Relaxed crystal structures

Mn3GeN (Cmcm), relaxed in PBE:
{"group": "Cmcm", "cell": {"a": 5.178, "b": 9.599, "c": 9.383}, "sites": [["Mn", "4a", 0, 0, 0], ["Mn", "4c", 0, 0.3307, 0.25], ["Mn", "8d", 0.25, 0.25, 0], ["Mn", "8g", 0.2466, 0.077, 0.25], ["Ge", "4b", 0, 0.5, 0], ["Ge", "4c", 0, 0.8351, 0.25], ["N", "8f", 0, 0.1642, 0.1201]]}

Mn3GeN (I4/mcm), relaxed in PBE:
{"group": "I4/mcm", "cell": {"a": 5.287, "c": 8.059}, "sites": [["Mn", "4a", 0, 0, 0.25], ["Mn", "8h", 0.1889, 0.6889, 0], ["Ge", "4b", 0, 0.5, 0.25], ["N", "4c", 0, 0, 0]]}
